Relaxed structures from a DFT study of SiBr4 adsorbed on amorphous Al2O3 with 7.2 OH per nm²

They can include metastable forms and reference structures, such as a clean host or a free molecule. Learned potentials proposed many of the starting structures, and made any amorphous part.

A slab (Al36Br4H14O61Si), relaxed in r2SCAN+rVV10 with the first 52 atoms held:
116
Lattice="10.3634 0 0 -0.0736 10.699 0 0 0 33" pbc="T T F"
H 0.559 4.656 5
H 9.607 0.713 5.199
H 5.632 10.403 5.731
O 0.467 5.129 5.829
O 9.748 10.666 5.761
H 9.216 6.821 6.071
O 5.081 10.394 6.52
H 5.85 3.325 6.611
H 1.074 0.032 6.696
O 8.667 6.339 6.703
O 9.895 2.857 6.856
O 7.309 9.059 6.923
O 7.394 1.112 7.008
O 5.21 2.731 7.013
O 2.407 3.369 7.13
Al 9.449 4.684 7.081
Al 1.776 5.05 7.104
O 2.843 6.349 7.106
Al 8.641 10.293 7.097
O 1.708 0.529 7.281
Al 1.059 2.227 7.485
Al 5.694 1.061 7.626
O 7.882 4.029 7.639
O 9.609 8.793 7.656
Al 5.698 9.097 7.78
Al 8.473 2.212 7.85
Al 8.071 7.673 7.858
O 3.776 9.044 8.201
Al 3.864 3.176 8.336
O 0.419 4.942 8.326
O 9.387 0.712 8.424
Al 3.141 7.388 8.432
O 4.031 1.361 8.509
O 6.329 7.542 8.528
Al 2.936 10.63 8.5
O 5.972 10.427 8.972
Al 6.879 4.149 9.114
O 0.801 2.328 9.245
O 5.134 4.168 9.174
Al 10.305 8.272 9.16
O 1.593 7.613 9.329
O 9.011 7.104 9.36
O 7.605 2.534 9.503
O 2.728 4.054 9.619
Al 0.226 0.58 9.739
O 4.096 6.629 9.674
Al 0.954 4.024 9.782
O 1.936 10.629 9.955
O 7.274 5.504 10.122
Al 5.875 6.843 10.183
O 9.971 9.604 10.252
Al 4.009 4.947 10.604
Al 5.902 10.119 10.643
Al 8.887 5.934 10.707
O 10.067 4.562 10.962
Al 8.016 1.819 11.093
Al 1.98 7.259 11.072
O 9.747 1.329 11.211
O 6.383 8.443 11.189
O 4.399 10.521 11.503
O 6.905 0.542 11.578
O 2.477 5.649 11.572
O 5.232 5.971 11.616
O 0.278 7.441 11.687
Al 2.558 10.411 11.694
O 4.51 3.572 11.773
Al 10.092 9.138 11.896
O 2.74 8.528 12.03
O 7.611 3.12 12.175
O 2.306 1.438 12.319
O 8.624 5.945 12.518
O 0.881 10.23 12.542
Al 0.387 1.214 12.724
Al 3.484 2.599 12.837
Al 6.004 3.328 12.791
Al 9.698 4.392 12.828
Al 7.069 8.507 12.873
O 8.822 8.641 12.976
Al 5.326 0.231 13.051
O 0.315 2.933 13.333
Al 2.275 5.356 13.314
Al 5.141 6.135 13.316
O 5.049 1.902 13.498
Al 9.969 7.074 13.496
O 0.567 5.554 13.558
H 1.243 3.252 13.674
O 2.644 3.757 13.813
O 6.487 7.147 13.798
O 6.579 9.976 13.785
O 9.366 0.943 13.91
O 6.046 4.716 13.918
O 3.496 6.602 13.859
Al 2.823 8.353 13.858
O 3.731 10.012 13.885
Al 7.644 5.638 14.107
O 1.022 8.098 14.244
O 8.658 4.147 14.332
H 3.41 10.482 14.686
Al 8.018 10.656 14.655
Al 9.12 2.516 14.878
O 8.852 6.756 14.944
H 0.751 8.694 14.964
O 7.558 1.565 15.331
H 8.573 7.593 15.376
O 8.535 9.402 15.733
O 3.262 8.212 15.775
H 3.734 7.363 15.874
H 6.917 1.754 16.018
O 10.051 2.462 16.302
Br 1.847 10.65 16.325
H 0.249 3.166 16.62
H 8.83 9.621 16.619
Si 3.539 9.088 17.22
Br 5.131 0.052 17.317
Br 5.172 7.403 17.721
Br 2.312 8.692 19.021

A slab (Al36Br4H14O61Si), relaxed in r2SCAN+rVV10 with the first 52 atoms held:
116
Lattice="10.3634 0 0 -0.0736 10.699 0 0 0 33" pbc="T T F"
H 0.559 4.656 5
H 9.607 0.713 5.199
H 5.632 10.403 5.731
O 0.467 5.129 5.829
O 9.748 10.666 5.761
H 9.216 6.821 6.071
O 5.081 10.394 6.52
H 5.85 3.325 6.611
H 1.074 0.032 6.696
O 8.667 6.339 6.703
O 9.895 2.857 6.856
O 7.309 9.059 6.923
O 7.394 1.112 7.008
O 5.21 2.731 7.013
O 2.407 3.369 7.13
Al 9.449 4.684 7.081
Al 1.776 5.05 7.104
O 2.843 6.349 7.106
Al 8.641 10.293 7.097
O 1.708 0.529 7.281
Al 1.059 2.227 7.485
Al 5.694 1.061 7.626
O 7.882 4.029 7.639
O 9.609 8.793 7.656
Al 5.698 9.097 7.78
Al 8.473 2.212 7.85
Al 8.071 7.673 7.858
O 3.776 9.044 8.201
Al 3.864 3.176 8.336
O 0.419 4.942 8.326
O 9.387 0.712 8.424
Al 3.141 7.388 8.432
O 4.031 1.361 8.509
O 6.329 7.542 8.528
Al 2.936 10.63 8.5
O 5.972 10.427 8.972
Al 6.879 4.149 9.114
O 0.801 2.328 9.245
O 5.134 4.168 9.174
Al 10.305 8.272 9.16
O 1.593 7.613 9.329
O 9.011 7.104 9.36
O 7.605 2.534 9.503
O 2.728 4.054 9.619
Al 0.226 0.58 9.739
O 4.096 6.629 9.674
Al 0.954 4.024 9.782
O 1.936 10.629 9.955
O 7.274 5.504 10.122
Al 5.875 6.843 10.183
O 9.971 9.604 10.252
Al 4.009 4.947 10.604
Al 5.901 10.116 10.642
Al 8.887 5.934 10.707
O 10.067 4.561 10.961
Al 8.015 1.819 11.093
Al 1.982 7.257 11.07
O 9.746 1.325 11.219
O 6.385 8.444 11.194
O 4.4 10.522 11.504
O 6.902 0.54 11.582
O 2.485 5.652 11.578
O 5.232 5.973 11.617
O 0.281 7.439 11.679
Al 2.559 10.413 11.689
O 4.513 3.57 11.77
Al 10.097 9.136 11.894
O 2.744 8.53 12.023
O 7.605 3.119 12.171
O 2.311 1.435 12.322
O 8.625 5.947 12.516
O 0.885 10.229 12.54
Al 0.394 1.213 12.732
Al 3.487 2.6 12.837
Al 6.004 3.332 12.791
Al 9.705 4.393 12.829
Al 7.076 8.512 12.877
Al 5.342 0.236 13.043
O 8.828 8.637 12.971
O 0.323 2.936 13.326
Al 2.278 5.357 13.321
Al 5.143 6.141 13.315
O 5.052 1.902 13.5
Al 9.97 7.072 13.49
O 0.569 5.556 13.55
H 1.241 3.256 13.684
O 2.657 3.761 13.814
O 6.487 7.153 13.803
Al 2.822 8.357 13.847
O 6.591 9.985 13.794
O 9.388 0.95 13.942
O 6.045 4.722 13.919
O 3.5 6.611 13.87
O 3.754 9.993 13.896
Al 7.649 5.638 14.103
O 1.027 8.089 14.231
O 8.655 4.148 14.322
H 3.431 10.47 14.689
Al 8.018 10.677 14.67
Al 9.143 2.538 14.898
O 8.853 6.761 14.94
H 0.765 8.725 14.922
O 7.561 1.59 15.337
H 8.57 7.597 15.37
O 3.237 8.205 15.807
O 8.484 9.423 15.768
H 3.662 7.331 15.88
H 6.929 1.789 16.028
Br 1.679 10.627 16.181
O 10.077 2.717 16.304
H 9.048 9.633 16.516
H 0.306 2.06 16.667
Br 4.953 0.088 17.303
Si 3.506 9.026 17.273
Br 5.088 7.439 17.882
Br 2.129 8.743 18.968

A slab (Al36Br4H14O61Si), relaxed in r2SCAN+rVV10 with the first 52 atoms held:
116
Lattice="10.3634 0 0 -0.0736 10.699 0 0 0 33" pbc="T T F"
H 0.559 4.656 5
H 9.607 0.713 5.199
H 5.632 10.403 5.731
O 0.467 5.129 5.829
O 9.748 10.666 5.761
H 9.216 6.821 6.071
O 5.081 10.394 6.52
H 5.85 3.325 6.611
H 1.074 0.032 6.696
O 8.667 6.339 6.703
O 9.895 2.857 6.856
O 7.309 9.059 6.923
O 7.394 1.112 7.008
O 5.21 2.731 7.013
O 2.407 3.369 7.13
Al 9.449 4.684 7.081
Al 1.776 5.05 7.104
O 2.843 6.349 7.106
Al 8.641 10.293 7.097
O 1.708 0.529 7.281
Al 1.059 2.227 7.485
Al 5.694 1.061 7.626
O 7.882 4.029 7.639
O 9.609 8.793 7.656
Al 5.698 9.097 7.78
Al 8.473 2.212 7.85
Al 8.071 7.673 7.858
O 3.776 9.044 8.201
Al 3.864 3.176 8.336
O 0.419 4.942 8.326
O 9.387 0.712 8.424
Al 3.141 7.388 8.432
O 4.031 1.361 8.509
O 6.329 7.542 8.528
Al 2.936 10.63 8.5
O 5.972 10.427 8.972
Al 6.879 4.149 9.114
O 0.801 2.328 9.245
O 5.134 4.168 9.174
Al 10.305 8.272 9.16
O 1.593 7.613 9.329
O 9.011 7.104 9.36
O 7.605 2.534 9.503
O 2.728 4.054 9.619
Al 0.226 0.58 9.739
O 4.096 6.629 9.674
Al 0.954 4.024 9.782
O 1.936 10.629 9.955
O 7.274 5.504 10.122
Al 5.875 6.843 10.183
O 9.971 9.604 10.252
Al 4.009 4.947 10.604
Al 5.888 10.117 10.643
Al 8.887 5.928 10.7
O 10.064 4.556 10.951
Al 8.016 1.816 11.092
Al 2 7.269 11.076
O 9.745 1.315 11.223
O 6.381 8.449 11.195
O 4.391 10.53 11.515
O 6.887 0.551 11.572
O 2.491 5.659 11.577
O 5.232 5.977 11.62
O 0.302 7.446 11.687
Al 2.552 10.418 11.679
O 4.517 3.569 11.774
Al 10.1 9.138 11.893
O 2.751 8.546 12.04
O 7.627 3.119 12.178
O 2.321 1.424 12.341
O 8.63 5.935 12.505
O 0.887 10.225 12.544
Al 0.392 1.206 12.74
Al 3.501 2.591 12.85
Al 6.015 3.331 12.789
Al 9.692 4.375 12.816
Al 7.088 8.513 12.879
Al 5.37 0.229 13.041
O 8.839 8.614 12.956
O 0.323 2.929 13.308
Al 2.28 5.359 13.318
Al 5.151 6.141 13.323
O 5.074 1.898 13.495
O 0.565 5.527 13.542
Al 9.992 7.064 13.467
H 1.244 3.253 13.657
O 2.657 3.758 13.812
O 6.502 7.151 13.802
O 6.641 9.997 13.782
O 6.061 4.721 13.915
O 3.511 6.595 13.887
Al 2.878 8.342 13.862
O 9.398 0.945 13.965
O 3.905 9.881 13.958
Al 7.661 5.645 14.095
O 1.085 8.045 14.243
O 8.659 4.146 14.332
Al 8.041 10.655 14.708
Al 9.122 2.527 14.9
O 8.878 6.758 14.924
H 4.087 10.116 14.902
H 0.898 8.063 15.21
H 8.603 7.604 15.349
O 7.588 1.564 15.391
O 8.481 9.369 15.769
O 3.229 8.251 15.895
H 6.95 1.73 16.088
H 2.993 7.332 16.103
O 10.125 2.565 16.283
H 9.142 9.488 16.458
H 0.141 3.378 16.615
Br 1.52 0.247 16.749
Br 4.786 10.554 16.881
Si 2.764 9.225 17.243
Br 0.83 7.686 17.443
Br 3.432 8.698 19.289

A slab (Al36Br4H14O61Si), relaxed in r2SCAN+rVV10 with the first 52 atoms held:
116
Lattice="10.3634 0 0 -0.0736 10.699 0 0 0 33" pbc="T T F"
H 0.559 4.656 5
H 9.607 0.713 5.199
H 5.632 10.403 5.731
O 0.467 5.129 5.829
O 9.748 10.666 5.761
H 9.216 6.821 6.071
O 5.081 10.394 6.52
H 5.85 3.325 6.611
H 1.074 0.032 6.696
O 8.667 6.339 6.703
O 9.895 2.857 6.856
O 7.309 9.059 6.923
O 7.394 1.112 7.008
O 5.21 2.731 7.013
O 2.407 3.369 7.13
Al 9.449 4.684 7.081
Al 1.776 5.05 7.104
O 2.843 6.349 7.106
Al 8.641 10.293 7.097
O 1.708 0.529 7.281
Al 1.059 2.227 7.485
Al 5.694 1.061 7.626
O 7.882 4.029 7.639
O 9.609 8.793 7.656
Al 5.698 9.097 7.78
Al 8.473 2.212 7.85
Al 8.071 7.673 7.858
O 3.776 9.044 8.201
Al 3.864 3.176 8.336
O 0.419 4.942 8.326
O 9.387 0.712 8.424
Al 3.141 7.388 8.432
O 4.031 1.361 8.509
O 6.329 7.542 8.528
Al 2.936 10.63 8.5
O 5.972 10.427 8.972
Al 6.879 4.149 9.114
O 0.801 2.328 9.245
O 5.134 4.168 9.174
Al 10.305 8.272 9.16
O 1.593 7.613 9.329
O 9.011 7.104 9.36
O 7.605 2.534 9.503
O 2.728 4.054 9.619
Al 0.226 0.58 9.739
O 4.096 6.629 9.674
Al 0.954 4.024 9.782
O 1.936 10.629 9.955
O 7.274 5.504 10.122
Al 5.875 6.843 10.183
O 9.971 9.604 10.252
Al 4.009 4.947 10.604
Al 5.877 10.119 10.638
Al 8.892 5.937 10.704
O 10.071 4.567 10.959
Al 8.011 1.804 11.095
Al 1.99 7.283 11.082
O 9.736 1.316 11.198
O 6.364 8.45 11.191
O 4.381 10.554 11.491
O 6.882 0.535 11.584
O 2.465 5.648 11.558
O 5.237 5.967 11.615
O 0.282 7.443 11.683
Al 2.549 10.401 11.691
O 4.471 3.604 11.822
Al 10.099 9.148 11.903
O 2.753 8.531 12.067
O 7.597 3.083 12.21
O 2.285 1.467 12.261
O 8.629 5.943 12.513
O 0.892 10.245 12.526
Al 0.395 1.231 12.718
Al 3.497 2.537 12.816
Al 5.995 3.35 12.806
Al 9.718 4.394 12.825
Al 7.068 8.525 12.867
Al 5.349 0.231 13.038
O 8.818 8.63 12.964
Al 2.259 5.4 13.29
Al 5.134 6.158 13.317
O 0.149 2.894 13.351
O 5.063 1.912 13.498
Al 9.964 7.078 13.484
O 0.565 5.543 13.571
O 2.608 3.732 13.829
O 6.491 7.16 13.788
O 6.602 9.988 13.806
O 9.338 0.842 13.868
O 6.033 4.734 13.925
O 3.492 6.548 13.859
Al 2.867 8.347 13.948
O 3.855 10.028 13.88
H 1.707 3.342 14.003
Al 7.636 5.665 14.091
O 0.997 8.082 14.203
O 8.622 4.186 14.356
Al 9.136 2.504 14.589
Al 8.022 10.626 14.695
H 3.826 10.161 14.846
O 8.851 6.767 14.945
H 0.796 8.547 15.027
O 7.67 1.587 15.369
H 8.581 7.607 15.377
Br 1.684 0.892 15.669
O 3.176 8.561 15.667
O 8.481 9.395 15.819
H 7.039 1.871 16.032
O 10.06 2.9 16.189
H 3.003 7.873 16.308
H 9.636 3.7 16.561
H 8.958 9.643 16.617
Si 0.684 2.239 17.44
Br 2.679 3.127 17.914
Br 10.33 0.391 18.498
Br 9.895 3.715 18.908

A slab (Al36Br4H14O61Si), relaxed in r2SCAN+rVV10 with the first 52 atoms held:
116
Lattice="10.3634 0 0 -0.0736 10.699 0 0 0 33" pbc="T T F"
H 0.559 4.656 5
H 9.607 0.713 5.199
H 5.632 10.403 5.731
O 0.467 5.129 5.829
O 9.748 10.666 5.761
H 9.216 6.821 6.071
O 5.081 10.394 6.52
H 5.85 3.325 6.611
H 1.074 0.032 6.696
O 8.667 6.339 6.703
O 9.895 2.857 6.856
O 7.309 9.059 6.923
O 7.394 1.112 7.008
O 5.21 2.731 7.013
O 2.407 3.369 7.13
Al 9.449 4.684 7.081
Al 1.776 5.05 7.104
O 2.843 6.349 7.106
Al 8.641 10.293 7.097
O 1.708 0.529 7.281
Al 1.059 2.227 7.485
Al 5.694 1.061 7.626
O 7.882 4.029 7.639
O 9.609 8.793 7.656
Al 5.698 9.097 7.78
Al 8.473 2.212 7.85
Al 8.071 7.673 7.858
O 3.776 9.044 8.201
Al 3.864 3.176 8.336
O 0.419 4.942 8.326
O 9.387 0.712 8.424
Al 3.141 7.388 8.432
O 4.031 1.361 8.509
O 6.329 7.542 8.528
Al 2.936 10.63 8.5
O 5.972 10.427 8.972
Al 6.879 4.149 9.114
O 0.801 2.328 9.245
O 5.134 4.168 9.174
Al 10.305 8.272 9.16
O 1.593 7.613 9.329
O 9.011 7.104 9.36
O 7.605 2.534 9.503
O 2.728 4.054 9.619
Al 0.226 0.58 9.739
O 4.096 6.629 9.674
Al 0.954 4.024 9.782
O 1.936 10.629 9.955
O 7.274 5.504 10.122
Al 5.875 6.843 10.183
O 9.971 9.604 10.252
Al 4.009 4.947 10.604
Al 5.887 10.12 10.64
Al 8.893 5.934 10.703
O 10.052 4.543 10.953
Al 8.017 1.817 11.088
Al 1.986 7.265 11.082
O 9.744 1.328 11.211
O 6.373 8.449 11.193
O 4.387 10.533 11.493
O 6.886 0.555 11.576
O 2.475 5.649 11.57
O 5.233 5.974 11.622
O 0.261 7.415 11.658
Al 2.551 10.395 11.688
O 4.518 3.565 11.76
Al 10.094 9.119 11.898
O 2.727 8.534 12.06
O 7.641 3.125 12.181
O 2.305 1.425 12.32
O 8.606 5.921 12.515
O 0.875 10.222 12.537
Al 0.393 1.201 12.714
Al 3.493 2.587 12.819
Al 6.015 3.333 12.774
Al 9.662 4.351 12.809
Al 7.063 8.504 12.874
Al 5.347 0.233 13.035
O 8.814 8.61 12.962
O 0.299 2.909 13.348
Al 2.263 5.357 13.315
Al 5.127 6.143 13.327
O 5.073 1.91 13.487
O 0.541 5.505 13.531
Al 9.95 7.03 13.457
H 1.244 3.248 13.654
O 2.625 3.738 13.785
O 6.49 7.144 13.81
O 6.619 9.991 13.787
O 9.388 0.918 13.921
O 6.043 4.712 13.908
O 3.489 6.575 13.876
Al 2.84 8.339 13.93
O 3.887 9.992 13.894
Al 7.637 5.621 14.105
O 0.975 8.033 14.17
O 8.653 4.13 14.352
Al 8.037 10.654 14.663
Al 9.171 2.506 14.872
H 3.882 10.062 14.867
O 8.854 6.733 14.95
H 0.815 8.399 15.049
H 8.57 7.581 15.35
O 7.61 1.56 15.377
O 2.987 8.659 15.68
O 8.479 9.412 15.795
H 7.005 1.79 16.083
O 10.12 2.435 16.298
H 2.967 7.932 16.301
H 0.379 3.124 16.529
H 8.963 9.664 16.582
Br 4.348 2.78 16.684
Br 1.885 5.375 16.904
Br 5.368 6.216 17.082
Si 3.862 4.703 17.615
Br 3.802 4.486 19.794

A slab (Al36Br4H14O61Si), relaxed in r2SCAN+rVV10 with the first 52 atoms held:
116
Lattice="10.3634 0 0 -0.0736 10.699 0 0 0 33" pbc="T T F"
H 0.559 4.656 5
H 9.607 0.713 5.199
H 5.632 10.403 5.731
O 0.467 5.129 5.829
O 9.748 10.666 5.761
H 9.216 6.821 6.071
O 5.081 10.394 6.52
H 5.85 3.325 6.611
H 1.074 0.032 6.696
O 8.667 6.339 6.703
O 9.895 2.857 6.856
O 7.309 9.059 6.923
O 7.394 1.112 7.008
O 5.21 2.731 7.013
O 2.407 3.369 7.13
Al 9.449 4.684 7.081
Al 1.776 5.05 7.104
O 2.843 6.349 7.106
Al 8.641 10.293 7.097
O 1.708 0.529 7.281
Al 1.059 2.227 7.485
Al 5.694 1.061 7.626
O 7.882 4.029 7.639
O 9.609 8.793 7.656
Al 5.698 9.097 7.78
Al 8.473 2.212 7.85
Al 8.071 7.673 7.858
O 3.776 9.044 8.201
Al 3.864 3.176 8.336
O 0.419 4.942 8.326
O 9.387 0.712 8.424
Al 3.141 7.388 8.432
O 4.031 1.361 8.509
O 6.329 7.542 8.528
Al 2.936 10.63 8.5
O 5.972 10.427 8.972
Al 6.879 4.149 9.114
O 0.801 2.328 9.245
O 5.134 4.168 9.174
Al 10.305 8.272 9.16
O 1.593 7.613 9.329
O 9.011 7.104 9.36
O 7.605 2.534 9.503
O 2.728 4.054 9.619
Al 0.226 0.58 9.739
O 4.096 6.629 9.674
Al 0.954 4.024 9.782
O 1.936 10.629 9.955
O 7.274 5.504 10.122
Al 5.875 6.843 10.183
O 9.971 9.604 10.252
Al 4.009 4.947 10.604
Al 5.893 10.121 10.644
Al 8.885 5.93 10.699
O 10.06 4.557 10.954
Al 8.015 1.819 11.091
Al 1.994 7.269 11.079
O 9.745 1.324 11.214
O 6.381 8.446 11.186
O 4.394 10.523 11.516
O 6.896 0.55 11.575
O 2.474 5.65 11.564
O 5.236 5.972 11.617
O 0.291 7.452 11.692
Al 2.552 10.407 11.691
O 4.514 3.57 11.776
Al 10.091 9.144 11.897
O 2.748 8.537 12.05
O 7.622 3.116 12.183
O 2.308 1.433 12.322
O 8.626 5.949 12.506
O 0.886 10.228 12.538
Al 0.397 1.21 12.721
Al 3.487 2.597 12.839
Al 6.009 3.327 12.796
Al 9.696 4.387 12.816
Al 7.073 8.505 12.866
O 8.824 8.636 12.972
Al 5.339 0.233 13.054
O 0.306 2.928 13.326
Al 2.276 5.362 13.313
Al 5.143 6.137 13.322
O 5.053 1.904 13.504
O 0.561 5.538 13.543
Al 9.978 7.067 13.469
H 1.242 3.257 13.663
O 2.627 3.752 13.798
O 3.504 6.591 13.841
O 6.499 7.146 13.799
O 6.595 9.975 13.774
O 9.409 0.919 13.937
O 6.056 4.718 13.916
Al 2.86 8.324 13.887
O 3.792 9.98 13.928
Al 7.652 5.644 14.092
O 1.041 8.066 14.233
O 8.662 4.16 14.328
Al 8.017 10.662 14.654
Al 9.114 2.519 14.847
H 3.7 10.299 14.841
O 8.869 6.764 14.937
H 0.897 8.229 15.177
O 7.557 1.583 15.268
H 8.58 7.609 15.346
O 8.463 9.412 15.773
H 6.906 1.79 15.947
O 10.051 2.52 16.281
Br 3.204 8.329 16.395
O 5.323 0.135 16.624
Br 2.443 1.502 16.62
H 8.813 9.65 16.633
H 4.941 9.904 16.622
H -0.013 3.344 16.663
Si 4.409 1.138 17.518
Br 5.526 3.047 17.548
Br 4.163 0.398 19.565

A slab (Al36Br4H14O61Si), relaxed in r2SCAN+rVV10 with the first 52 atoms held:
116
Lattice="10.3634 0 0 -0.0736 10.699 0 0 0 33" pbc="T T F"
H 0.559 4.656 5
H 9.607 0.713 5.199
H 5.632 10.403 5.731
O 0.467 5.129 5.829
O 9.748 10.666 5.761
H 9.216 6.821 6.071
O 5.081 10.394 6.52
H 5.85 3.325 6.611
H 1.074 0.032 6.696
O 8.667 6.339 6.703
O 9.895 2.857 6.856
O 7.309 9.059 6.923
O 7.394 1.112 7.008
O 5.21 2.731 7.013
O 2.407 3.369 7.13
Al 9.449 4.684 7.081
Al 1.776 5.05 7.104
O 2.843 6.349 7.106
Al 8.641 10.293 7.097
O 1.708 0.529 7.281
Al 1.059 2.227 7.485
Al 5.694 1.061 7.626
O 7.882 4.029 7.639
O 9.609 8.793 7.656
Al 5.698 9.097 7.78
Al 8.473 2.212 7.85
Al 8.071 7.673 7.858
O 3.776 9.044 8.201
Al 3.864 3.176 8.336
O 0.419 4.942 8.326
O 9.387 0.712 8.424
Al 3.141 7.388 8.432
O 4.031 1.361 8.509
O 6.329 7.542 8.528
Al 2.936 10.63 8.5
O 5.972 10.427 8.972
Al 6.879 4.149 9.114
O 0.801 2.328 9.245
O 5.134 4.168 9.174
Al 10.305 8.272 9.16
O 1.593 7.613 9.329
O 9.011 7.104 9.36
O 7.605 2.534 9.503
O 2.728 4.054 9.619
Al 0.226 0.58 9.739
O 4.096 6.629 9.674
Al 0.954 4.024 9.782
O 1.936 10.629 9.955
O 7.274 5.504 10.122
Al 5.875 6.843 10.183
O 9.971 9.604 10.252
Al 4.009 4.947 10.604
Al 5.893 10.124 10.644
Al 8.891 5.939 10.705
O 10.045 4.542 10.948
Al 8.024 1.814 11.082
Al 1.985 7.262 11.081
O 9.752 1.33 11.212
O 6.371 8.447 11.194
O 4.391 10.537 11.5
O 6.9 0.555 11.571
O 2.466 5.638 11.564
O 5.229 5.971 11.621
O 0.258 7.409 11.659
Al 2.556 10.392 11.692
O 4.517 3.56 11.751
Al 10.093 9.113 11.898
O 2.728 8.531 12.057
O 7.661 3.127 12.178
O 2.302 1.435 12.329
O 8.598 5.918 12.519
O 0.878 10.218 12.533
Al 0.4 1.192 12.711
Al 3.506 2.583 12.819
Al 6.024 3.335 12.759
Al 9.636 4.349 12.796
Al 7.057 8.496 12.878
O 8.809 8.614 12.962
Al 5.334 0.228 13.054
O 0.291 2.907 13.337
Al 2.256 5.364 13.308
Al 5.123 6.138 13.328
O 5.084 1.916 13.479
O 0.536 5.485 13.521
Al 9.949 7.02 13.465
H 1.176 3.237 13.7
O 2.692 3.758 13.832
O 6.481 7.14 13.817
O 6.612 9.987 13.784
O 9.392 0.918 13.921
O 6.043 4.706 13.893
O 3.482 6.574 13.858
Al 2.839 8.333 13.934
O 3.854 10.01 13.893
Al 7.626 5.619 14.128
O 0.976 8.024 14.169
O 8.645 4.118 14.35
Al 8.042 10.632 14.66
Al 9.133 2.495 14.855
O 8.853 6.726 14.945
H 3.833 10.104 14.864
H 0.83 8.338 15.072
O 7.624 1.537 15.386
H 3.279 3.997 15.353
H 8.581 7.57 15.365
O 3.009 8.623 15.68
O 8.508 9.386 15.771
H 6.95 1.77 16.032
O 3.639 4.397 16.19
H 3.04 7.886 16.29
H 8.872 9.626 16.625
Br 0.197 2.518 16.659
Br 4.451 1.411 16.987
Si 4.442 3.613 17.315
Br 6.566 4.282 17.357
Br 3.581 4.019 19.284

A slab (Al36Br4H14O61Si), relaxed in r2SCAN+rVV10 with the first 52 atoms held:
116
Lattice="10.3634 0 0 -0.0736 10.699 0 0 0 33" pbc="T T F"
H 0.559 4.656 5
H 9.607 0.713 5.199
H 5.632 10.403 5.731
O 0.467 5.129 5.829
O 9.748 10.666 5.761
H 9.216 6.821 6.071
O 5.081 10.394 6.52
H 5.85 3.325 6.611
H 1.074 0.032 6.696
O 8.667 6.339 6.703
O 9.895 2.857 6.856
O 7.309 9.059 6.923
O 7.394 1.112 7.008
O 5.21 2.731 7.013
O 2.407 3.369 7.13
Al 9.449 4.684 7.081
Al 1.776 5.05 7.104
O 2.843 6.349 7.106
Al 8.641 10.293 7.097
O 1.708 0.529 7.281
Al 1.059 2.227 7.485
Al 5.694 1.061 7.626
O 7.882 4.029 7.639
O 9.609 8.793 7.656
Al 5.698 9.097 7.78
Al 8.473 2.212 7.85
Al 8.071 7.673 7.858
O 3.776 9.044 8.201
Al 3.864 3.176 8.336
O 0.419 4.942 8.326
O 9.387 0.712 8.424
Al 3.141 7.388 8.432
O 4.031 1.361 8.509
O 6.329 7.542 8.528
Al 2.936 10.63 8.5
O 5.972 10.427 8.972
Al 6.879 4.149 9.114
O 0.801 2.328 9.245
O 5.134 4.168 9.174
Al 10.305 8.272 9.16
O 1.593 7.613 9.329
O 9.011 7.104 9.36
O 7.605 2.534 9.503
O 2.728 4.054 9.619
Al 0.226 0.58 9.739
O 4.096 6.629 9.674
Al 0.954 4.024 9.782
O 1.936 10.629 9.955
O 7.274 5.504 10.122
Al 5.875 6.843 10.183
O 9.971 9.604 10.252
Al 4.009 4.947 10.604
Al 5.877 10.123 10.638
Al 8.894 5.925 10.704
O 10.071 4.554 10.962
Al 8.005 1.817 11.094
Al 1.997 7.275 11.08
O 9.727 1.32 11.191
O 6.363 8.452 11.191
O 4.378 10.555 11.481
O 6.871 0.555 11.581
O 2.475 5.648 11.576
O 5.238 5.971 11.617
O 0.287 7.436 11.677
Al 2.547 10.404 11.694
O 4.483 3.603 11.805
Al 10.097 9.142 11.902
O 2.747 8.535 12.062
O 7.604 3.117 12.188
O 2.28 1.458 12.285
O 8.632 5.921 12.518
O 0.886 10.242 12.532
Al 0.363 1.226 12.707
Al 3.498 2.548 12.791
Al 6.002 3.342 12.802
Al 9.711 4.35 12.839
Al 7.067 8.516 12.866
O 8.818 8.597 12.95
Al 5.345 0.239 13.028
Al 2.261 5.407 13.317
Al 5.141 6.158 13.32
O 0.184 2.875 13.378
Al 9.967 7.055 13.447
O 5.054 1.917 13.488
O 0.558 5.524 13.563
O 2.607 3.724 13.821
O 6.511 7.144 13.793
O 6.594 9.983 13.784
O 9.351 0.827 13.876
O 6.032 4.724 13.924
O 3.505 6.568 13.867
Al 2.857 8.361 13.933
O 3.835 10.062 13.862
H 1.683 3.348 13.957
Al 7.639 5.623 14.084
O 0.997 8.046 14.197
O 8.651 4.162 14.382
Al 9.211 2.486 14.725
Al 8.003 10.646 14.688
H 3.815 10.149 14.835
O 8.854 6.767 14.954
H 0.848 8.362 15.101
O 7.61 1.597 15.318
H 8.546 7.64 15.313
O 3.119 8.657 15.651
O 8.388 9.358 15.783
H 7.093 1.849 16.085
H 9.377 5.958 16.35
H 2.996 7.978 16.314
Br 0.17 2.25 16.627
H 8.93 9.51 16.56
Br 2.367 5.455 16.994
O 9.547 5.62 17.261
Si 0.503 6.097 18.018
Br 0.597 8.325 18.082
Br 0.482 5.301 20.045
